Relaxed point defects in BaSnO2 (P21/c)

Each is one defect in a periodic cell, named by the atoms that it adds and removes. Nearby atoms may have rearranged, and its site needn't be the most stable one. Unless it was free, the lattice is the bulk crystal's, which may come from another functional.

One O vacancy (Ba16O31Sn16), relaxed in r2SCAN:
63
Lattice="0.4748 0 -10.9181 0 11.0148 0 9.8246 0 16.3994" pbc="T T T"
Ba 0.522 1.386 -9.574
O 1.05 4.094 -9.598
O 0.951 1.42 -6.892
Ba 0.371 9.545 -6.854
Ba 0.352 4.106 -6.839
Sn 2.868 6.801 -6.749
O 3.296 3.165 -5.875
O 2.351 8.265 -5.365
Ba 0.185 1.42 -4.163
O 0.847 4.073 -4.158
Sn 2.88 4.173 -4.114
Ba 0.262 6.987 -4.032
Sn 2.739 9.748 -3.98
O 3.232 2.393 -3.105
O 2.098 8.424 -2.515
O 0.71 1.45 -1.479
Sn 2.746 1.393 -1.367
O 5.968 1.436 -1.41
Ba 0.174 4.141 -1.39
Ba 5.291 4.1 -1.386
O 4.705 7.039 -1.263
Ba 5.401 9.639 -1.261
Sn 2.648 7.072 -1.025
O 2.952 3.238 -0.415
Sn 2.552 9.453 1.2
O 5.839 4.083 1.284
Ba 5.244 1.41 1.367
Sn 2.615 4.145 1.405
Sn 7.818 9.641 1.377
Ba 5.268 6.886 1.467
O 4.593 9.488 1.539
O 8.033 2.174 2.2
O 2.872 2.278 2.286
O 1.868 8.139 2.688
O 7.552 8.886 3.31
Sn 2.514 1.341 4.09
O 5.718 1.425 4.058
Sn 7.766 1.457 4.13
Ba 5.146 4.106 4.099
Sn 7.686 6.948 4.104
O 4.423 7.014 4.189
Ba 5.073 9.613 4.178
O 7.926 3.39 4.902
O 7.352 7.723 6.01
Ba 5.012 1.437 6.812
O 5.603 4.123 6.784
Sn 7.65 4.112 6.837
Ba 10.102 6.907 6.886
Sn 7.551 9.621 6.879
O 9.582 9.632 6.868
Ba 4.952 6.937 6.956
O 4.293 9.543 7.017
O 7.845 2.197 7.628
O 7.282 8.746 8.752
Sn 7.539 1.392 9.527
Sn 7.465 6.866 9.646
O 9.499 6.854 9.657
O 7.79 3.26 10.409
O 7.184 7.716 11.521
Sn 7.413 4.084 12.284
O 9.374 9.684 12.334
Ba 9.764 9.65 15.028
O 9.243 6.918 15.117

In in place of one Sn atom (Ba16InO32Sn15, charge -1), loosely relaxed in r2SCAN:
64
Lattice="0.4748 0 -10.9181 0 11.0148 0 10.2994 0 5.4813" pbc="T T T"
Ba 0.502 1.383 -9.611
O 1.064 4.102 -9.638
Sn 2.975 9.616 -9.547
O 3.283 2.188 -8.769
O 2.713 8.901 -7.64
O 0.965 1.378 -6.908
Sn 3.011 1.387 -6.856
O 6.23 1.405 -6.897
Ba 0.41 4.118 -6.872
Ba 5.636 4.166 -6.85
In 2.879 6.831 -6.817
Sn 8.147 6.904 -6.778
Ba 5.398 9.573 -6.779
O 5.056 6.897 -6.748
O 3.187 3.281 -6.014
O 8.45 3.314 -6.011
O 7.86 7.674 -4.859
O 2.582 7.721 -4.793
Ba 5.532 1.375 -4.153
O 0.828 4.093 -4.163
O 6.098 4.111 -4.152
Ba 0.271 1.378 -4.148
Sn 2.872 4.095 -4.125
Sn 8.14 4.097 -4.102
Ba 5.313 6.915 -4.082
Sn 8.011 9.593 -4.055
Ba 10.655 6.888 -4.003
Sn 2.74 9.617 -4.032
O 10.059 9.617 -3.988
O 4.794 9.658 -3.993
O 3.054 2.18 -3.308
O 8.322 2.176 -3.298
O 7.712 8.835 -2.138
O 2.483 8.889 -2.085
O 0.719 1.396 -1.449
Sn 2.766 1.407 -1.392
O 5.994 1.397 -1.435
Sn 8.037 1.41 -1.379
Ba 0.146 4.128 -1.411
Ba 5.414 4.129 -1.402
Sn 2.628 6.938 -1.352
O 4.668 6.895 -1.296
Sn 7.859 6.916 -1.332
O 9.893 6.888 -1.278
Ba 5.24 9.624 -1.3
Ba 10.573 9.586 -1.298
O 2.917 3.333 -0.592
O 8.198 3.33 -0.567
O 2.347 7.679 0.573
O 7.563 7.697 0.582
Ba 5.298 1.388 1.335
Sn 2.632 4.107 1.333
O 5.863 4.115 1.301
Sn 7.905 4.106 1.347
Ba 5.084 6.901 1.436
Ba 10.429 6.884 1.386
O 4.555 9.644 1.417
Sn 7.774 9.594 1.42
O 9.821 9.599 1.464
O 8.087 2.189 2.163
O 7.476 8.821 3.332
Sn 7.794 1.403 4.077
O 9.733 6.916 4.191
Ba 10.263 9.615 4.171

In in place of one Sn atom (Ba16InO32Sn15, charge +1), loosely relaxed in r2SCAN:
64
Lattice="0.4748 0 -10.9181 0 11.0148 0 10.2994 0 5.4813" pbc="T T T"
Ba 0.474 1.36 -9.604
O 1.003 4.107 -9.611
Sn 3.033 4.107 -9.475
O 3.258 2.187 -8.739
O 2.56 8.795 -7.727
O 0.929 1.342 -6.89
O 6.208 1.324 -6.881
Ba 5.625 4.076 -6.855
Sn 2.966 1.414 -6.823
O 4.951 6.774 -6.782
Sn 8.116 6.892 -6.779
Ba 5.533 9.65 -6.782
In 2.945 7.056 -6.737
O 3.06 3.367 -6.063
O 8.395 3.285 -6.02
O 7.843 7.73 -4.893
O 2.51 7.66 -4.825
O 0.775 4.103 -4.164
Sn 2.816 4.152 -4.154
Ba 0.226 1.378 -4.113
Ba 5.518 1.388 -4.11
O 6.082 4.1 -4.145
Sn 8.133 4.112 -4.124
Ba 10.643 6.927 -4.069
Ba 5.411 6.862 -4.039
Sn 2.746 9.598 -4.05
O 4.79 9.575 -4.045
Sn 8.027 9.623 -4.041
O 10.066 9.642 -4.037
O 8.341 2.229 -3.251
O 3.081 2.299 -3.246
O 2.496 8.84 -2.134
O 7.831 8.799 -2.126
O 0.715 1.432 -1.434
O 5.965 1.359 -1.435
Sn 8.002 1.405 -1.362
Sn 2.753 1.477 -1.353
Ba 10.552 4.03 -1.4
Ba 0.103 4.126 -1.401
Ba 5.392 4.102 -1.406
Sn 2.667 6.904 -1.378
Sn 8.027 6.875 -1.37
O 10.135 6.797 -1.316
O 4.717 6.879 -1.301
Ba 5.275 9.617 -1.34
Ba 10.499 9.638 -1.301
O 8.103 3.327 -0.528
O 2.922 3.391 -0.47
O 7.733 7.61 0.549
O 2.36 7.671 0.529
Ba 5.265 1.373 1.326
O 5.786 4.121 1.326
Sn 2.515 9.594 1.316
Sn 7.841 4.081 1.398
Ba 5.174 6.892 1.409
O 4.549 9.601 1.447
Sn 7.788 9.555 1.356
Ba 10.364 6.864 1.465
O 9.824 9.625 1.463
O 8.009 2.145 2.154
O 7.445 8.771 3.258
Sn 7.775 1.375 4.077
Ba 10.279 9.621 4.135
O 9.685 6.906 4.177

In in place of one Sn atom (Ba16InO32Sn15, atomic moments summing to 0.7 μB), loosely relaxed in r2SCAN:
64
Lattice="0.4748 0 -10.9181 0 11.0148 0 10.2994 0 5.4813" pbc="T T T"
Ba 0.495 1.382 -9.621
O 1.059 4.112 -9.622
Sn 2.981 9.609 -9.579
O 3.273 2.179 -8.763
O 2.667 8.898 -7.657
O 0.959 1.383 -6.908
O 6.228 1.376 -6.9
Ba 0.347 4.099 -6.87
Ba 5.655 4.131 -6.85
Sn 3.003 1.42 -6.835
O 5.008 6.854 -6.777
Sn 8.132 6.908 -6.793
In 2.923 6.982 -6.786
Ba 5.464 9.63 -6.791
O 3.129 3.359 -6.057
O 8.431 3.312 -6.025
O 7.855 7.698 -4.882
O 2.546 7.683 -4.816
O 0.826 4.111 -4.165
O 6.097 4.106 -4.153
Ba 0.253 1.382 -4.149
Ba 5.531 1.38 -4.143
Sn 2.871 4.129 -4.137
Sn 8.142 4.107 -4.119
Ba 5.36 6.886 -4.066
Ba 10.632 6.906 -4.063
Sn 2.735 9.606 -4.05
Sn 8.016 9.609 -4.058
O 4.785 9.612 -4.023
O 10.061 9.628 -4.011
O 3.069 2.23 -3.295
O 8.326 2.198 -3.287
O 7.766 8.82 -2.14
O 2.487 8.855 -2.116
O 0.726 1.417 -1.456
Sn 2.769 1.429 -1.389
O 5.989 1.388 -1.444
Sn 8.031 1.402 -1.379
Ba 0.138 4.127 -1.402
Ba 5.414 4.13 -1.406
Sn 2.638 6.918 -1.352
O 4.682 6.891 -1.304
Sn 7.936 6.902 -1.347
O 10.002 6.865 -1.306
Ba 5.266 9.624 -1.315
Ba 10.53 9.63 -1.295
O 8.181 3.322 -0.559
O 2.937 3.344 -0.541
O 2.358 7.671 0.575
O 7.644 7.678 0.565
Ba 5.293 1.383 1.316
O 5.852 4.119 1.304
Sn 2.624 4.103 1.374
Sn 7.9 4.102 1.357
Ba 5.135 6.897 1.407
Ba 10.387 6.884 1.423
O 4.551 9.628 1.422
Sn 7.774 9.601 1.388
O 9.818 9.621 1.462
O 8.064 2.179 2.155
O 7.471 8.816 3.298
Sn 7.795 1.398 4.073
O 9.708 6.919 4.173
Ba 10.275 9.635 4.151
